Relaxed crystal structures

CaCu12Be5Ge6Se24 (C2), relaxed in HSE06:
{"group": "C2", "cell": {"a": 12.572, "b": 16.365, "c": 10.938, "beta": 115.75}, "sites": [["Ca", "2a", 0, 0.0001, 0], ["Be", "2a", 0, 0.333, 0], ["Be", "2a", 0, 0.6673, 0], ["Be", "2b", 0, 0.0007, 0.5], ["Be", "2b", 0, 0.3403, 0.5], ["Be", "2b", 0, 0.6593, 0.5], ["Ge", "4c", 0.0057, 0.1735, 0.2657], ["Ge", "4c", -0.0053, 0.4999, 0.2432], ["Ge", "4c", -0.0033, 0.8266, 0.2616], ["Cu", "4c", 0.2544, -0.0041, 0.3889], ["Cu", "4c", 0.25, 0.3328, 0.3748], ["Cu", "4c", 0.2485, 0.6679, 0.3731], ["Cu", "4c", 0.2522, 0.0033, 0.8652], ["Cu", "4c", 0.2479, 0.3285, 0.8699], ["Cu", "4c", 0.2496, 0.6695, 0.8797], ["Se", "4c", 0.1421, 0.096, 0.2213], ["Se", "4c", 0.1409, 0.9023, 0.9215], ["Se", "4c", 0.1166, 0.4129, 0.1803], ["Se", "4c", 0.1153, 0.2513, 0.9337], ["Se", "4c", 0.1163, 0.7472, 0.181], ["Se", "4c", 0.1236, 0.5873, 0.9457], ["Se", "4c", 0.1174, 0.0825, 0.676], ["Se", "4c", 0.1179, 0.9185, 0.442], ["Se", "4c", 0.1236, 0.4154, 0.6835], ["Se", "4c", 0.1219, 0.2608, 0.4508], ["Se", "4c", 0.1208, 0.7401, 0.672], ["Se", "4c", 0.1165, 0.5838, 0.4311]]}

PbCu12Be5Ge6Se24 (C2), relaxed in HSE06:
{"group": "C2", "cell": {"a": 12.592, "b": 16.39, "c": 10.95, "beta": 115.69}, "sites": [["Pb", "2a", 0, 0.0013, 0], ["Be", "2a", 0, 0.3328, 0], ["Be", "2a", 0, 0.6673, 0], ["Be", "2b", 0, 0.0009, 0.5], ["Be", "2b", 0, 0.3411, 0.5], ["Be", "2b", 0, 0.6586, 0.5], ["Ge", "4c", 0.0072, 0.1738, 0.2677], ["Ge", "4c", -0.006, 0.4999, 0.242], ["Ge", "4c", -0.0032, 0.8262, 0.2625], ["Cu", "4c", 0.2565, -0.0056, 0.3919], ["Cu", "4c", 0.2503, 0.3328, 0.3754], ["Cu", "4c", 0.2484, 0.668, 0.3724], ["Cu", "4c", 0.2523, 0.0037, 0.8642], ["Cu", "4c", 0.2464, 0.3271, 0.8681], ["Cu", "4c", 0.2488, 0.6701, 0.8806], ["Se", "4c", 0.1495, 0.0988, 0.2307], ["Se", "4c", 0.1458, 0.8993, 0.9207], ["Se", "4c", 0.1164, 0.4127, 0.1802], ["Se", "4c", 0.1139, 0.2504, 0.9327], ["Se", "4c", 0.1158, 0.7473, 0.1807], ["Se", "4c", 0.124, 0.5874, 0.9468], ["Se", "4c", 0.1166, 0.0826, 0.6757], ["Se", "4c", 0.1174, 0.9187, 0.4417], ["Se", "4c", 0.1235, 0.4153, 0.6838], ["Se", "4c", 0.1221, 0.2615, 0.4523], ["Se", "4c", 0.1205, 0.7397, 0.6711], ["Se", "4c", 0.1158, 0.5836, 0.4296]]}

PbCu12Be5Ge6Se24 (C2), relaxed in r2SCAN:
{"group": "C2", "cell": {"a": 12.485, "b": 16.417, "c": 10.962, "beta": 115.97}, "sites": [["Pb", "2a", 0, 0.001, 0], ["Be", "2a", 0, 0.3328, 0], ["Be", "2a", 0, 0.6672, 0], ["Be", "2b", 0, 0.0011, 0.5], ["Be", "2b", 0, 0.3397, 0.5], ["Be", "2b", 0, 0.6599, 0.5], ["Ge", "4c", 0.0069, 0.1728, 0.2665], ["Ge", "4c", -0.0066, 0.4999, 0.2421], ["Ge", "4c", -0.0024, 0.8273, 0.2618], ["Cu", "4c", 0.2572, -0.0049, 0.392], ["Cu", "4c", 0.2502, 0.3328, 0.3758], ["Cu", "4c", 0.2481, 0.6679, 0.3721], ["Cu", "4c", 0.2529, 0.0033, 0.8646], ["Cu", "4c", 0.2459, 0.3272, 0.8679], ["Cu", "4c", 0.2483, 0.67, 0.8795], ["Se", "4c", 0.1524, 0.0978, 0.2304], ["Se", "4c", 0.149, 0.9001, 0.9236], ["Se", "4c", 0.1186, 0.4122, 0.1816], ["Se", "4c", 0.1165, 0.2506, 0.9354], ["Se", "4c", 0.1187, 0.7467, 0.1807], ["Se", "4c", 0.1269, 0.5879, 0.9489], ["Se", "4c", 0.1198, 0.0816, 0.6766], ["Se", "4c", 0.1209, 0.92, 0.4443], ["Se", "4c", 0.1262, 0.4144, 0.6838], ["Se", "4c", 0.1249, 0.2607, 0.4533], ["Se", "4c", 0.1225, 0.7408, 0.6726], ["Se", "4c", 0.1176, 0.5845, 0.4309]]}

PbCu12Be5Ge6Se24 (C2), relaxed in HSE06:
{"group": "C2", "cell": {"a": 17.225, "b": 11.394, "c": 10.986, "beta": 108.86}, "sites": [["Pb", "2a", 0, -0.0147, 0], ["Be", "2b", 0, 0.0024, 0.5], ["Be", "4c", 0.3336, 0.0018, 0.1664], ["Be", "4c", 0.3403, -0.0006, 0.6689], ["Ge", "2a", 0, 0.5004, 0], ["Ge", "2b", 0, 0.4985, 0.5], ["Ge", "4c", 0.3264, 0.4948, 0.1778], ["Ge", "4c", 0.3257, 0.5055, 0.6506], ["Cu", "4c", -0.0056, 0.2543, 0.2547], ["Cu", "4c", 0.333, 0.2509, 0.4174], ["Cu", "4c", 0.3273, 0.2469, 0.9061], ["Cu", "4c", 0.17, 0.2505, 0.0801], ["Cu", "4c", 0.1682, 0.2509, 0.5858], ["Cu", "4c", 0.5058, 0.245, 0.2648], ["Se", "4c", 0.0963, 0.1417, 0.1967], ["Se", "4c", 0.1029, 0.8481, 0.8939], ["Se", "4c", 0.0817, 0.1185, 0.6594], ["Se", "4c", 0.082, 0.8848, 0.4222], ["Se", "4c", 0.4135, 0.1184, 0.3298], ["Se", "4c", 0.251, 0.115, 0.0004], ["Se", "4c", 0.4128, 0.881, 0.0854], ["Se", "4c", 0.2531, 0.8857, 0.2494], ["Se", "4c", 0.4149, 0.1213, 0.8287], ["Se", "4c", 0.261, 0.1221, 0.52], ["Se", "4c", 0.4152, 0.8799, 0.5847], ["Se", "4c", 0.2609, 0.8803, 0.7403]]}

PbCu16Be7Ge7SiSe32 (P-42m), relaxed in HSE06:
{"group": "P-42m", "cell": {"a": 10.876, "c": 11.368}, "sites": [["Pb", "1a", 0, 0, 0], ["Be", "1d", 0.5, 0.5, 0], ["Be", "2e", 0.5, 0, 0], ["Be", "4n", 0.2515, 0.2515, 0.4971], ["Ge", "1c", 0, 0, 0.5], ["Si", "1b", 0.5, 0.5, 0.5], ["Ge", "2f", 0.5, 0, 0.5], ["Ge", "4n", 0.2603, 0.2603, 0.0059], ["Cu", "8o", -0.0089, 0.2592, 0.2546], ["Cu", "8o", 0.5012, 0.2516, 0.2524], ["Se", "4n", 0.1501, 0.1501, 0.1492], ["Se", "4n", 0.6119, 0.6119, 0.123], ["Se", "8o", 0.6189, 0.1238, 0.1174], ["Se", "4n", 0.3741, 0.3741, 0.6139], ["Se", "4n", 0.1315, 0.1315, 0.6189], ["Se", "8o", 0.3724, 0.1292, 0.3805]]}

PbCu16Be7Ge7SiSe32 (P-42m), relaxed in PBEsol:
{"group": "P-42m", "cell": {"a": 10.859, "c": 11.081}, "sites": [["Pb", "1a", 0, 0, 0], ["Be", "1d", 0.5, 0.5, 0], ["Be", "2e", 0.5, 0, 0], ["Be", "4n", 0.2515, 0.2515, 0.4975], ["Ge", "1c", 0, 0, 0.5], ["Si", "1b", 0.5, 0.5, 0.5], ["Ge", "2f", 0.5, 0, 0.5], ["Ge", "4n", 0.2597, 0.2597, 0.0042], ["Cu", "8o", -0.0088, 0.2588, 0.2544], ["Cu", "8o", 0.5004, 0.2519, 0.253], ["Se", "4n", 0.1484, 0.1484, 0.1538], ["Se", "4n", 0.6114, 0.6114, 0.1269], ["Se", "8o", 0.6161, 0.1219, 0.1224], ["Se", "4n", 0.3731, 0.3731, 0.6179], ["Se", "4n", 0.1334, 0.1334, 0.6235], ["Se", "8o", 0.3704, 0.1309, 0.377]]}

LaCu16Be7AlGe7Se32 (P-42m), relaxed in HSE06:
{"group": "P-42m", "cell": {"a": 10.916, "c": 11.319}, "sites": [["La", "1a", 0, 0, 0], ["Be", "1d", 0.5, 0.5, 0], ["Be", "2e", 0.5, 0, 0], ["Be", "4n", 0.2489, 0.2489, 0.5013], ["Al", "1c", 0, 0, 0.5], ["Ge", "1b", 0.5, 0.5, 0.5], ["Ge", "2f", 0.5, 0, 0.5], ["Ge", "4n", 0.2629, 0.2629, 0.0035], ["Cu", "8o", -0.0091, 0.2575, 0.2563], ["Cu", "8o", 0.5017, 0.2497, 0.2528], ["Se", "4n", 0.1504, 0.1504, 0.1463], ["Se", "4n", 0.6117, 0.6117, 0.1242], ["Se", "8o", 0.6192, 0.1229, 0.1178], ["Se", "4n", 0.3699, 0.3699, 0.6181], ["Se", "4n", 0.1312, 0.1312, 0.6175], ["Se", "8o", 0.3721, 0.1293, 0.381]]}

SrCu16Be7Ge7SiSe32 (P-42m), relaxed in HSE06:
{"group": "P-42m", "cell": {"a": 10.899, "c": 11.338}, "sites": [["Sr", "1a", 0, 0, 0], ["Be", "1d", 0.5, 0.5, 0], ["Be", "2e", 0.5, 0, 0], ["Be", "4n", 0.2514, 0.2514, 0.4971], ["Ge", "1c", 0, 0, 0.5], ["Si", "1b", 0.5, 0.5, 0.5], ["Ge", "2f", 0.5, 0, 0.5], ["Ge", "4n", 0.2615, 0.2615, 0.0064], ["Cu", "8o", -0.0087, 0.2589, 0.254], ["Cu", "8o", 0.5014, 0.2515, 0.2526], ["Se", "4n", 0.1519, 0.1519, 0.1491], ["Se", "4n", 0.6111, 0.6111, 0.1234], ["Se", "8o", 0.6189, 0.1242, 0.1174], ["Se", "4n", 0.3742, 0.3742, 0.6139], ["Se", "4n", 0.1312, 0.1312, 0.6194], ["Se", "8o", 0.3725, 0.129, 0.3806]]}
